Relaxed structures: Ag(111) on S-ended Ti2SC(0001) (211 MAX structure)

The metal film is strained to fit the substrate, and the learned potential PET-MAD placed it. DFT then relaxed the substrate's upper half and the film's two nearest planes, with the rest of the film rigid.

The substrate's slab alone (14 C, 14 S and 28 Ti atoms), relaxed in r2SCAN+rVV10:
56
Lattice="-1.5977 8.302 0 -7.9886 2.7673 0 0 0 30.0851" pbc="T T F"
Ti -1.598 0.923 5.5
Ti -6.391 3.69 5.5
Ti -3.196 3.69 5.5
Ti -7.989 6.457 5.5
Ti -4.794 6.457 5.5
Ti -1.598 6.458 5.5
Ti -6.391 9.225 5.5
C 0 0 6.503
C -4.793 2.768 6.503
C -1.598 2.768 6.503
C -6.391 5.535 6.503
C -3.195 5.535 6.503
C -7.989 8.302 6.503
C -4.793 8.302 6.503
Ti -3.195 1.845 7.686
Ti -7.988 4.612 7.686
Ti -4.793 4.612 7.686
Ti -1.598 4.612 7.686
Ti -6.391 7.38 7.686
Ti -3.195 7.38 7.686
Ti -7.988 10.147 7.686
S -1.598 0.922 9.363
S -6.391 3.69 9.363
S -3.195 3.69 9.363
S -7.989 6.457 9.363
S -4.793 6.457 9.363
S -1.598 6.457 9.363
S -6.391 9.224 9.363
Ti -3.195 1.845 11.053
Ti -7.989 4.612 11.053
Ti -4.793 4.612 11.053
Ti -1.598 4.612 11.053
Ti -6.391 7.38 11.053
Ti -3.195 7.38 11.053
Ti -7.989 10.147 11.053
C 0 0 12.146
C -4.793 2.767 12.146
C -1.598 2.767 12.146
C -6.391 5.535 12.146
C -3.196 5.535 12.146
C -7.989 8.302 12.146
C -4.793 8.302 12.146
Ti -1.599 0.922 13.4
Ti -6.392 3.69 13.4
Ti -3.196 3.69 13.4
Ti -7.99 6.457 13.4
Ti -4.794 6.457 13.4
Ti -1.599 6.457 13.4
Ti -6.392 9.224 13.4
S -3.196 1.845 14.904
S -7.989 4.612 14.904
S -4.793 4.612 14.904
S -1.598 4.612 14.904
S -6.391 7.38 14.904
S -3.196 7.38 14.904
S -7.989 10.147 14.904

The strained film alone (36 Ag atoms), relaxed in r2SCAN+rVV10:
36
Lattice="-1.5977 8.302 0 -7.9886 2.7673 0 0 0 30.0851" pbc="T T F"
Ag -1.323 2.469 17.106
Ag -3.986 3.392 17.106
Ag -6.649 4.314 17.106
Ag -1.856 5.237 17.106
Ag -4.519 6.159 17.106
Ag -7.182 7.081 17.106
Ag -2.388 8.004 17.106
Ag -5.051 8.926 17.106
Ag -7.714 9.849 17.106
Ag -1.858 0.934 19.498
Ag -4.521 1.857 19.498
Ag -7.184 2.779 19.498
Ag -2.391 3.702 19.498
Ag -5.054 4.624 19.498
Ag -7.717 5.546 19.498
Ag -2.923 6.469 19.498
Ag -5.586 7.391 19.498
Ag -8.249 8.314 19.498
Ag -0.26 1.246 21.875
Ag -2.923 2.169 21.875
Ag -5.586 3.091 21.875
Ag -0.793 4.013 21.875
Ag -3.456 4.936 21.875
Ag -6.119 5.858 21.875
Ag -1.325 6.781 21.875
Ag -3.988 7.703 21.875
Ag -6.651 8.626 21.875
Ag -1.325 2.476 24.228
Ag -3.988 3.399 24.228
Ag -6.651 4.321 24.228
Ag -1.858 5.243 24.228
Ag -4.521 6.166 24.228
Ag -7.184 7.088 24.228
Ag -2.39 8.011 24.228
Ag -5.053 8.933 24.228
Ag -7.716 9.856 24.228
